Relaxed structures: In0.875Ga0.125As/In0.3125Al0.625Ga0.0625As0.5Sb0.5 on In0.375Al0.625As(001)

Each layer is strained to the substrate's lattice, and an alloy is one quasirandom cell.

Bulk In0.3125Al0.625Ga0.0625As0.5Sb0.5, strained in its (001) plane (10 Al, 8 As, 1 Ga, 5 In and 8 Sb atoms), relaxed in r2SCAN+rVV10:
32
Lattice="8.235 0 0 0 8.235 0 0 0 12.4475" pbc="T T T"
Al 4.057 0.027 0.545
Al 0.034 0.157 0.67
In 4.01 4.097 0.659
Ga 0.121 3.981 0.775
Sb 6.121 0.14 2.145
Sb 2.089 0.028 2.279
Sb 6.233 4.008 2.293
As 2.014 4.052 2.352
Al 2.047 6.065 3.745
Al 2.145 2.128 3.862
In 6.212 6.246 3.868
Al 6.045 2.012 3.982
Sb 0.026 1.999 5.405
As 4.047 1.997 5.404
Sb 0.144 6.222 5.532
Sb 4.002 6.217 5.487
Al 3.972 0.129 6.999
Al 0.172 0.041 7.12
In 4.092 3.989 7.111
In 0.018 4.067 7.23
Sb 6.167 0.119 8.49
As 2.1 0.061 8.628
As 6.136 3.972 8.724
As 2.099 4.092 8.803
Al 2.131 6.221 10.034
Al 2.064 2.044 10.141
In 6.095 6.135 10.135
Al 6.196 2.092 10.248
As 4.087 1.988 11.532
As 0.057 2.085 11.611
As 3.973 6.254 11.618
Sb 0.11 6.157 11.73

A superlattice of the two layers (15 Al, 34 As, 5 Ga, 28 In and 14 Sb atoms), relaxed in r2SCAN:
96
Lattice="8.235 0 0 0 8.235 0 0 0 37.4335" pbc="T T T"
In 4.066 0.091 0.697
Ga 4.093 4.037 0.747
In 0.044 0.056 0.842
In 8.228 4.077 0.832
As 6.042 4.085 2.242
As 6.134 0.014 2.288
As 2.163 4.053 2.281
As 2.098 0.054 2.398
In 6.127 6.158 3.833
In 6.149 2.06 3.885
In 2.087 6.141 3.852
In 2.082 2.088 4.002
As 8.218 6.163 5.4
As 4.161 2.055 5.55
As 8.19 2.062 5.505
As 4.115 6.17 5.467
In 4.148 4.145 7.077
In 8.199 4.152 7.053
In 4.14 8.198 7.081
In 8.2 8.192 7.06
As 2.054 4.118 8.593
As 2.059 8.229 8.619
As 6.177 4.218 8.699
As 6.162 8.124 8.721
In 2.091 2.071 10.184
In 6.151 2.068 10.176
In 2.085 6.159 10.188
Ga 6.157 6.154 10.186
As 8.135 6.166 11.609
As 0 2.055 11.704
As 4.223 6.092 11.715
As 4.128 2.142 11.822
Ga 4.153 4.147 13.233
In 8.212 4.138 13.234
In 8.199 8.201 13.219
In 4.161 8.203 13.28
As 6.088 4.121 14.749
As 2.158 4.163 14.672
As 2.033 8.193 14.77
As 6.213 8.221 14.878
In 2.065 2.086 16.248
In 6.189 2.096 16.393
In 2.039 6.149 16.362
In 6.205 6.126 16.413
As 4.07 2 17.89
As 0.068 2.108 17.946
As 4.101 6.229 17.93
As 0.028 6.109 18.048
Al 0.039 0.029 19.28
Al 4.079 0.007 19.276
In 4.046 4.106 19.432
Ga 0.094 4.062 19.468
Sb 6.166 0.139 20.824
Sb 2.065 8.226 20.941
Sb 6.259 4.027 21.047
As 1.993 4.08 21.037
Al 2.046 6.066 22.449
Al 2.121 2.12 22.502
In 6.22 6.281 22.584
Al 6.069 1.997 22.671
As 4.036 1.992 24.044
Sb 0.039 1.99 24.09
Sb 0.153 6.219 24.235
Sb 4.001 6.221 24.176
Al 3.966 0.141 25.661
Al 0.178 0.041 25.8
In 4.089 3.977 25.774
In 0.014 4.055 25.911
Sb 6.163 0.125 27.143
As 2.105 0.067 27.29
As 6.129 3.971 27.395
As 2.098 4.092 27.471
Al 2.126 6.232 28.687
Al 2.063 2.039 28.795
In 6.097 6.145 28.793
Al 6.195 2.085 28.904
As 4.084 1.983 30.172
As 0.059 2.065 30.26
As 3.967 6.269 30.258
Sb 0.115 6.181 30.39
Al 4.054 0.035 31.637
In 3.994 4.102 31.716
Al 0.036 0.167 31.81
Ga 0.137 3.977 31.832
Sb 6.096 0.16 33.257
Sb 6.233 4.023 33.301
Sb 2.117 0.05 33.402
As 2.014 4.043 33.419
Al 2.069 6.052 34.807
In 6.208 6.22 34.914
Al 5.995 2.089 35.032
Al 2.166 2.161 34.985
Sb 8.208 2.06 36.411
As 4.069 2.184 36.545
Sb 0.146 6.189 36.542
Sb 4.02 6.069 36.556
